Relaxed structures from a DFT study of interstitial H in amorphous In-Zn oxide (In:Zn = 5:1)

They can include metastable forms and reference structures, such as a clean host or a free molecule. Learned potentials proposed many of the starting structures, and made any amorphous part.

A periodic cell (HIn60O102Zn12, charge +1), relaxed in HSE06:
175
Lattice="13.2524 0 0 0 13.2524 0 0 0 13.2524" pbc="T T T"
In 6.828 9.686 0.01
O 4.39 2.283 0.121
In 7.502 6.478 0.329
O 4.75 9.885 0.255
Zn 4.295 11.733 0.372
O 6.456 4.681 0.481
In 10.099 11.615 0.572
O 11.378 2.887 0.725
O 8.852 0.099 0.762
O 6.079 12.712 0.803
O 1.888 4.117 0.887
Zn 9.714 4.357 1.17
H 10.348 8.13 1.248
O 1.512 9.307 1.318
O 6.966 8.166 1.36
O 3.131 12.954 1.369
O 8.482 10.609 1.48
O 11.606 10.179 1.586
In 10.167 1.431 1.704
O 10.876 7.442 1.701
In 12.975 11.982 1.744
In 4.815 1.046 1.774
In 1.652 2.242 1.771
In 12.623 4.587 1.833
In 12.9 8.341 1.83
In 2.325 5.93 1.873
O 8.364 5.736 2.126
O 11.081 12.798 2.06
O 8.812 2.982 2.265
In 6.976 4.112 2.424
O 3.499 7.646 2.398
O 0.602 0.571 2.525
O 0.327 6.379 2.462
In 7.249 12.05 2.505
Zn 10.027 9.88 2.769
O 10.837 4.806 2.89
O 5.977 2.38 3.028
O 3.235 1.86 3.078
O 0.371 3.317 3.117
Zn 7.286 8.641 3.101
In 2.264 9.38 3.298
O 0.863 11.302 3.31
In 2.433 12.811 3.347
In 9.836 6.587 3.468
O 5.572 13.01 3.523
O 8.38 0.012 3.702
O 3.003 5.045 3.682
O 10.93 1.689 3.755
O 3.474 11.006 3.757
O 5.744 4.9 3.944
O 9.165 8.524 3.872
O 0.06 8.869 3.958
O 6.801 10.427 3.954
In 13.008 1.45 4.235
In 4.304 3.318 4.176
In 9.793 3.429 4.216
In 4.352 6.933 4.158
O 10.711 10.764 4.35
In 10.286 12.902 4.363
Zn 1.226 4.458 4.472
O 6.391 7.565 4.477
In 6.803 1.127 4.708
In 12.811 10.853 4.874
In 5.16 11.379 4.888
O 8.838 5.407 4.975
O 1.762 0.562 5.144
O 2.778 8.261 5.063
O 11.196 7.169 5.199
O 12.263 12.963 5.261
O 8.328 2.437 5.385
In 0.074 7.483 5.467
In 6.826 5.702 5.562
Zn 6.988 9.103 5.561
O 0.312 2.903 5.665
In 10.375 9.112 5.773
O 5.103 1.821 5.881
O 1.076 5.769 5.876
O 3.289 3.765 6.103
O 10.749 3.9 6.089
O 4.766 6.309 6.18
O 1.206 10.542 6.211
O 6.453 12.652 6.223
O 9.683 12.91 6.392
O 5.286 9.505 6.479
O 3.803 11.751 6.524
In 2.033 2.196 6.562
In 10.025 5.797 6.699
In 3.116 9.59 6.718
O 8.536 9.701 6.654
In 1.843 12.454 6.713
O 11.718 10.499 6.796
In 2.854 5.991 6.883
In 8.147 11.776 6.977
In 9.209 2.644 7.231
O 6.619 4.274 7.178
O 7.534 6.952 7.2
In 12.334 3.313 7.308
In 4.875 3.311 7.437
In 11.522 12.832 7.363
In 4.869 0.139 7.487
O 0.106 8.133 7.483
O 10.461 7.574 7.709
In 5.485 7.77 7.696
O 2.782 0.763 7.856
O 11.16 1.706 7.875
O 3.313 7.803 7.949
In 0.096 10.181 8.13
O 0.248 12.64 8.067
O 9.27 4.536 8.305
O 0.853 2.697 8.358
O 12.603 5.05 8.391
In 8.66 8.35 8.45
O 3.078 4.828 8.621
O 2.164 10.136 8.726
O 8.627 1.595 8.844
O 5.339 1.844 8.828
In 7.299 5.359 8.831
In 12.302 7.033 8.866
O 7.774 11.732 8.95
O 6.75 8.885 9.113
O 5.571 6.38 9.289
In 1.159 4.56 9.37
O 4.753 12.411 9.398
O 10.948 12.473 9.389
In 1.136 0.962 9.506
Zn 7.11 2.106 9.766
In 6.165 10.828 9.821
In 2.542 8.319 9.877
In 10.417 1.3 9.966
O 8.667 6.549 9.989
O 1.043 6.755 10.013
O 9.532 9.455 10.053
O 12.699 10.127 10.127
Zn 4.059 5.604 10.22
O 4.519 9.732 10.27
In 3.013 11.2 10.438
In 9.291 11.547 10.373
O 7.335 3.947 10.574
Zn 5.569 7.967 10.633
O 1.339 12.483 10.636
In 4.426 0.846 10.674
O 2.653 1.83 10.674
In 9.397 4.657 10.657
O 12.502 1.079 10.799
O 11.533 7.045 10.764
O 10.768 3.187 10.914
In 12.528 12.133 10.932
O 9.096 0.18 11.241
O 3.81 7.303 11.207
Zn 8.607 8.062 11.196
In 11.316 9.153 11.325
O 0.822 4.153 11.356
O 4.178 4.165 11.385
O 6.306 1.422 11.472
O 2.169 9.558 11.647
O 7.285 11.124 11.744
In 0.592 6.369 12.034
O 6.895 7.889 12.044
O 10.831 11.2 11.958
O 3.659 12.551 11.956
In 12.508 2.804 12.14
In 2.607 3.2 12.321
In 5.846 3.422 12.254
In 7.447 13.211 12.483
Zn 1.835 13.201 12.595
O 9.282 5.362 12.746
O 9.803 8.395 12.686
In 10.932 6.674 12.81
O 12.78 8.25 12.83
Zn 0.711 9.936 12.821
O 1.081 1.744 13.043
O 0.28 11.849 13.011
O 12.39 5.282 13.123
In 3.296 8.463 13.148
O 2.175 6.758 13.245

A periodic cell (HIn60O102Zn12, charge -1), relaxed in r2SCAN:
175
Lattice="13.2524 0 0 0 13.2524 0 0 0 13.2524" pbc="T T T"
O 2.252 6.965 0.088
In 10.923 7.12 0.124
O 12.383 5.646 0.167
In 7.598 6.39 0.316
O 6.497 4.608 0.446
Zn 3.874 11.365 0.639
O 11.518 2.928 0.693
O 5.027 9.713 0.693
In 10.265 11.365 0.8
O 6.143 12.718 0.794
O 9.056 13.178 0.826
O 1.964 4.121 0.924
O 2.351 10.001 0.882
Zn 9.839 4.378 1.076
O 8.363 10.533 1.408
O 7.222 8.116 1.451
O 3.185 12.946 1.511
In 4.882 1.001 1.569
In 10.349 1.373 1.58
In 0.099 12.288 1.658
In 1.741 2.198 1.798
In 12.74 4.523 1.881
In 2.481 5.959 1.879
O 11.384 12.818 1.954
O 8.954 2.885 2.087
O 8.474 5.624 2.109
O 10.558 7.817 2.066
O 0.438 8.357 2.219
In 7.118 3.951 2.35
Zn 8.791 8.858 2.378
H 0.366 7.403 2.51
O 3.706 7.786 2.508
Zn 5.615 8.608 2.492
In 11.895 9.47 2.541
In 7.065 11.864 2.488
O 0.919 0.497 2.796
O 6.127 2.16 2.787
O 10.903 4.694 2.837
In 2.152 9.423 2.948
O 3.398 1.93 3.008
O 0.636 5.938 2.966
O 0.442 3.168 3.147
O 0.41 10.859 3.107
In 10.009 6.466 3.608
O 6.417 10.171 3.649
O 5.292 12.858 3.614
In 2.939 13.028 3.594
O 10.955 1.603 3.693
O 3.18 5.091 3.731
O 8.209 12.963 3.776
O 6.005 4.582 3.984
O 3.202 10.95 3.989
In 9.793 3.341 4.141
O 10.684 10.875 4.138
In 4.394 3.32 4.179
O 6.154 7.456 4.218
In 13.061 1.474 4.319
O 9.072 8.335 4.265
In 10.214 12.912 4.333
Zn 1.183 4.605 4.395
In 4.066 7.026 4.437
In 6.75 0.999 4.595
O 12.282 8.94 4.669
O 2.248 8.214 4.95
O 8.868 5.306 4.992
Zn 7.284 8.875 4.982
In 12.727 11.031 4.996
In 5.083 11.162 5.014
O 8.304 2.301 5.242
O 11.474 6.45 5.225
O 1.927 0.682 5.259
O 12.276 13.072 5.346
In 6.868 5.751 5.442
In 0.146 7.389 5.49
O 5.123 1.833 5.632
O 0.346 2.944 5.733
In 10.392 9.273 5.714
O 1.144 5.652 6.033
O 10.649 3.682 6.08
O 4.943 9.264 6.108
O 4.782 6.185 6.231
O 1.123 10.654 6.242
O 3.471 3.762 6.304
O 6.339 12.569 6.263
O 9.629 12.985 6.37
O 8.397 9.785 6.528
In 2.886 9.516 6.614
In 2.067 2.322 6.717
In 10.163 5.736 6.679
O 3.773 11.698 6.683
In 1.86 12.527 6.783
O 11.586 10.716 6.904
In 8.113 11.821 6.999
O 6.951 4.187 7.115
In 2.902 5.772 7.062
O 7.431 7.028 7.093
In 9.025 2.745 7.157
In 5.244 3.118 7.261
In 12.29 3.324 7.31
In 11.454 12.91 7.414
O 10.409 7.747 7.491
In 5.444 7.792 7.569
O 0.182 8.206 7.554
In 4.85 13.229 7.703
O 3.242 7.756 7.873
O 2.791 0.805 7.964
O 11.194 1.718 7.962
In 0.038 10.297 8.129
O 0.232 12.691 8.101
In 8.545 8.442 8.299
O 9.397 4.648 8.367
O 12.353 5.127 8.398
O 0.792 2.776 8.467
O 5.455 1.72 8.736
O 2.197 10.13 8.704
O 8.619 1.612 8.762
In 12.169 7.192 8.801
O 2.813 4.896 8.9
In 7.329 5.308 8.882
O 6.539 8.999 9.015
O 7.694 11.842 8.991
O 5.543 6.351 9.196
O 10.919 12.535 9.439
In 1.137 0.969 9.518
In 0.871 4.666 9.494
O 4.667 12.358 9.642
In 2.257 8.214 9.707
Zn 7.145 2.011 9.804
O 8.575 6.705 9.848
In 10.41 1.441 9.949
O 9.396 9.514 9.954
In 6.181 10.874 10.007
O 0.773 6.785 10.124
O 12.606 10.116 10.058
Zn 4.064 5.589 10.209
In 9.264 11.649 10.414
O 7.118 3.894 10.468
In 9.995 5.198 10.527
Zn 5.557 7.954 10.536
In 2.977 11.104 10.495
O 11.255 6.958 10.648
O 1.314 12.445 10.602
O 12.519 1.079 10.822
O 2.656 1.743 10.783
O 10.869 3.352 10.869
O 3.723 7.364 10.995
O 4.707 9.839 11.019
In 12.476 12.112 10.952
In 4.413 0.722 11.149
Zn 8.54 8.082 11.148
O 9.122 0.36 11.239
In 11.179 9.173 11.223
O 6.384 1.35 11.506
O 0.731 4.208 11.509
O 1.976 9.447 11.463
O 4.115 4.385 11.614
O 7.447 11.185 11.758
O 6.822 7.819 12.049
O 10.785 11.208 11.979
In 12.52 2.754 12.119
In 5.859 3.458 12.123
In 0.555 6.576 12.22
O 3.522 12.349 12.176
In 2.556 3.24 12.299
Zn 1.752 13.197 12.465
O 9.637 8.579 12.644
In 7.612 13.24 12.606
O 9.473 5.574 12.728
O 12.634 8.406 12.652
In 3.488 8.629 12.784
O 0.276 11.795 12.947
Zn 0.739 9.819 12.972
O 1.06 1.669 13.129
O 4.347 2.092 13.084
In 6.99 9.663 13.186

A periodic cell (HIn60O102Zn12, charge -1), relaxed in HSE06:
175
Lattice="13.2524 0 0 0 13.2524 0 0 0 13.2524" pbc="T T T"
O 2.249 6.961 0.089
In 10.933 7.127 0.136
O 12.389 5.653 0.17
In 7.605 6.394 0.316
O 6.528 4.598 0.412
O 11.52 2.927 0.691
O 5.018 9.698 0.676
Zn 3.83 11.339 0.658
O 9.149 13.201 0.727
In 10.288 11.357 0.813
O 6.209 12.755 0.81
O 2.053 4.101 0.914
O 2.342 9.975 0.902
Zn 9.83 4.383 1.085
O 7.226 8.118 1.448
O 8.352 10.552 1.404
O 3.235 12.945 1.531
In 4.9 0.999 1.557
In 10.357 1.381 1.599
In 0.06 12.286 1.698
In 1.744 2.211 1.798
In 12.714 4.522 1.886
In 2.497 5.943 1.862
O 11.366 12.832 2.017
O 8.965 2.887 2.106
O 8.468 5.624 2.103
O 10.559 7.799 2.074
In 7.127 3.956 2.329
O 0.427 8.368 2.267
Zn 8.804 8.863 2.364
H 0.374 7.408 2.513
O 3.697 7.779 2.519
Zn 5.616 8.595 2.499
In 11.883 9.478 2.544
In 7.058 11.856 2.51
O 6.13 2.178 2.747
O 0.927 0.504 2.785
O 10.894 4.698 2.852
O 0.652 5.92 2.906
O 3.404 1.939 2.99
In 2.144 9.431 2.972
O 0.437 3.172 3.136
O 0.412 10.866 3.134
In 10.013 6.473 3.621
O 5.32 12.856 3.622
In 2.952 13.047 3.588
O 10.964 1.615 3.717
O 3.196 5.095 3.719
O 6.407 10.179 3.666
O 8.232 12.996 3.732
O 6.03 4.587 3.969
O 3.211 10.976 3.976
In 4.409 3.339 4.131
In 9.806 3.339 4.156
O 6.128 7.468 4.231
O 10.687 10.882 4.174
In 13.072 1.469 4.317
O 9.078 8.343 4.265
In 10.227 12.911 4.337
Zn 1.188 4.629 4.369
In 4.04 7.033 4.442
In 6.763 1.018 4.547
O 12.263 8.938 4.686
O 8.867 5.326 5.004
O 2.254 8.241 4.958
Zn 7.289 8.879 4.983
In 12.727 11.019 5.014
In 5.07 11.169 5.026
O 8.291 2.324 5.228
O 11.491 6.429 5.223
O 1.944 0.684 5.255
O 12.295 13.065 5.342
In 6.86 5.773 5.426
O 5.149 1.885 5.538
In 0.132 7.41 5.52
O 0.341 2.929 5.741
In 10.379 9.305 5.718
O 1.179 5.691 5.991
O 10.621 3.674 6.116
O 4.931 9.286 6.143
O 4.764 6.195 6.222
O 3.473 3.749 6.337
O 1.128 10.649 6.259
O 6.319 12.561 6.278
O 9.642 12.932 6.365
O 8.402 9.795 6.541
In 2.883 9.513 6.641
In 2.062 2.323 6.723
In 10.172 5.748 6.671
O 3.757 11.698 6.696
In 1.851 12.531 6.764
O 11.608 10.711 6.915
In 8.095 11.829 7
In 8.911 2.865 7.141
O 6.947 4.204 7.119
In 2.905 5.763 7.068
O 7.404 7.049 7.079
In 5.268 3.086 7.197
In 12.282 3.3 7.315
In 11.463 12.896 7.413
O 10.395 7.743 7.483
In 5.434 7.793 7.571
O 0.158 8.205 7.568
In 4.832 13.188 7.741
O 3.237 7.751 7.883
O 2.783 0.799 7.952
O 11.294 1.67 8
In 0.045 10.299 8.146
O 0.247 12.671 8.096
In 8.536 8.436 8.296
O 9.381 4.699 8.359
O 12.378 5.119 8.376
O 0.807 2.772 8.476
O 5.507 1.691 8.643
O 8.652 1.683 8.724
O 2.188 10.101 8.731
In 12.163 7.174 8.795
O 2.772 4.947 8.912
In 7.311 5.311 8.902
O 6.538 8.99 9.019
O 7.685 11.816 8.986
O 5.537 6.354 9.195
O 10.919 12.524 9.436
In 1.133 0.954 9.511
In 0.855 4.657 9.508
In 2.265 8.193 9.725
O 4.663 12.354 9.678
Zn 7.153 1.966 9.789
In 10.413 1.443 9.919
O 8.556 6.693 9.865
O 9.395 9.508 9.946
In 6.179 10.862 10.015
O 0.768 6.783 10.149
O 12.593 10.123 10.064
Zn 4.057 5.587 10.214
O 7.093 3.868 10.442
In 9.264 11.642 10.396
In 9.991 5.208 10.532
Zn 5.56 7.954 10.546
In 2.961 11.093 10.505
O 11.24 6.961 10.616
O 1.288 12.431 10.604
O 12.512 1.072 10.841
O 2.655 1.688 10.802
O 10.859 3.359 10.861
O 3.728 7.362 11.015
O 4.692 9.838 10.996
In 12.455 12.113 10.954
O 9.066 0.364 11.149
Zn 8.546 8.09 11.146
In 4.405 0.684 11.224
In 11.178 9.177 11.223
O 6.374 1.327 11.495
O 0.726 4.175 11.507
O 1.977 9.436 11.477
O 4.117 4.334 11.578
O 7.437 11.174 11.758
O 10.773 11.211 11.972
In 12.507 2.749 12.113
In 5.863 3.443 12.103
O 6.837 7.832 12.061
In 0.552 6.594 12.233
O 3.483 12.321 12.193
In 2.558 3.215 12.287
Zn 1.712 13.201 12.454
O 12.63 8.4 12.647
O 9.664 8.568 12.634
In 7.64 13.233 12.59
O 9.48 5.59 12.735
In 3.475 8.622 12.791
Zn 0.733 9.834 12.978
O 0.256 11.808 12.986
O 1.063 1.683 13.14
O 4.364 2.07 13.072
In 6.98 9.67 13.198

A periodic cell (In60O102Zn12), relaxed in r2SCAN:
174
Lattice="13.2524 0 0 0 13.2524 0 0 0 13.2524" pbc="T T T"
O 2.35 6.909 0.108
In 10.949 7.033 0.062
O 4.319 2.418 0.153
In 9.929 11.963 0.244
In 7.643 6.456 0.309
O 12.521 5.748 0.353
Zn 4.122 11.539 0.409
O 6.487 4.718 0.492
O 5.112 9.782 0.489
O 11.481 2.953 0.743
O 2.524 10.123 0.661
O 6.029 12.694 0.784
O 8.671 0.271 0.926
O 1.683 4.182 1.058
Zn 9.795 4.395 1.146
O 8.535 10.727 1.271
O 7.461 8.258 1.442
In 0.013 12.312 1.479
O 11.289 12.882 1.497
O 3.231 12.971 1.465
In 4.88 1.072 1.652
In 10.234 1.475 1.662
In 1.713 2.172 1.849
In 12.702 4.454 1.985
O 10.789 7.889 2.017
O 8.436 5.706 2.128
In 2.107 6.12 2.064
O 8.87 2.978 2.235
Zn 9.122 9.127 2.27
In 7.036 4.059 2.413
In 12.648 8.698 2.39
O 1.282 8.029 2.473
In 7.124 11.964 2.45
O 4.08 7.96 2.614
Zn 5.941 8.55 2.617
In 2.615 9.544 2.636
O 0.235 10.647 2.685
O 0.882 0.35 2.772
O 10.847 4.711 2.903
O 6.059 2.258 2.976
O 3.329 1.901 3.108
O 0.367 3.019 3.202
O 0.331 5.809 3.412
In 9.878 6.496 3.555
O 6.558 10.236 3.639
O 5.309 12.901 3.633
In 2.945 13.001 3.571
O 10.905 1.504 3.709
O 3.074 5.121 3.69
O 8.217 13.023 3.804
O 5.835 4.747 3.988
O 3.228 10.934 3.983
O 9.132 8.416 4.088
O 10.712 10.817 4.076
In 4.33 3.338 4.205
In 9.789 3.329 4.242
In 13.042 1.328 4.329
In 4.265 6.826 4.361
O 6.345 7.426 4.373
In 10.189 12.8 4.386
O 12.545 8.825 4.523
Zn 1.029 4.385 4.586
In 6.755 1.025 4.719
In 12.785 10.918 4.746
O 8.819 5.233 4.962
Zn 7.442 8.895 4.974
In 5.154 11.145 4.993
O 1.885 0.572 5.253
O 11.158 6.816 5.296
In 0.168 7.129 5.339
O 12.278 12.912 5.284
O 8.344 2.281 5.405
O 2.43 7.632 5.38
In 6.874 5.624 5.58
In 10.575 9.071 5.561
O 0.249 2.773 5.779
O 5.13 1.796 5.91
O 3.335 3.761 6.136
O 10.712 3.78 6.131
O 4.998 9.293 6.142
O 1.17 10.568 6.087
O 6.462 12.529 6.218
O 0.852 5.387 6.311
O 4.831 6.11 6.307
O 9.66 12.982 6.425
O 8.571 9.666 6.493
In 2.921 9.389 6.583
O 3.841 11.792 6.553
In 2.043 2.237 6.66
In 9.992 5.761 6.726
O 11.636 10.576 6.783
In 1.89 12.409 6.804
In 2.771 5.978 6.912
In 8.195 11.684 6.931
O 7.661 6.886 7.169
In 9.201 2.568 7.283
O 6.814 4.162 7.253
In 4.971 3.351 7.431
In 12.323 3.395 7.394
In 11.511 12.828 7.377
In 4.895 0.14 7.466
In 5.561 7.762 7.543
O 0.271 8.05 7.517
O 10.542 7.583 7.754
O 2.778 0.784 7.967
O 11.187 1.709 7.972
O 3.409 7.762 7.985
In 0.052 10.123 7.99
O 0.235 12.649 8.07
In 8.695 8.407 8.324
O 9.407 4.512 8.409
O 0.851 2.784 8.457
O 2.202 10.147 8.578
O 2.997 4.853 8.695
O 5.313 1.833 8.843
O 12.327 4.99 8.788
In 12.317 7.093 8.88
O 6.705 8.98 8.939
O 7.832 11.8 8.928
O 8.628 1.578 8.982
In 7.416 5.289 8.966
O 5.674 6.403 9.233
O 4.762 12.373 9.377
O 10.96 12.499 9.416
In 1.129 0.984 9.486
In 1.092 4.614 9.521
In 2.379 8.237 9.715
Zn 7.08 2.196 9.795
In 6.242 10.888 9.846
O 8.771 6.601 9.934
In 10.458 1.344 10.041
O 9.518 9.451 9.998
O 12.679 10.022 9.992
Zn 4.143 5.607 10.122
O 0.953 6.739 10.148
In 3.076 11.144 10.35
In 9.332 11.547 10.359
In 10.221 5.125 10.469
Zn 5.647 7.984 10.506
O 1.414 12.444 10.495
O 7.03 3.964 10.576
In 4.402 0.83 10.652
O 12.557 1.037 10.827
O 4.747 9.843 10.754
In 12.604 12.048 10.824
O 2.575 1.751 10.887
O 11.499 6.909 10.877
O 10.858 3.238 10.995
O 3.833 7.343 11.025
Zn 8.649 8.023 11.163
In 11.324 9.121 11.287
O 2.095 9.485 11.371
O 9.304 0.111 11.525
O 6.252 1.434 11.496
O 0.746 4.209 11.542
O 4.022 4.311 11.455
O 7.462 11.222 11.695
O 10.935 11.138 11.919
O 6.909 7.849 12.032
O 3.691 12.494 11.962
In 12.559 2.705 12.184
In 5.76 3.542 12.219
In 0.638 6.532 12.248
Zn 1.91 0.04 12.353
In 2.538 3.302 12.446
In 7.399 0.045 12.506
O 9.728 8.57 12.66
O 9.509 5.535 12.785
In 3.58 8.594 12.75
Zn 0.887 9.937 12.825
O 0.386 11.854 12.801
O 12.763 8.516 12.914
O 1.056 1.661 13.178
In 7.089 9.699 13.151
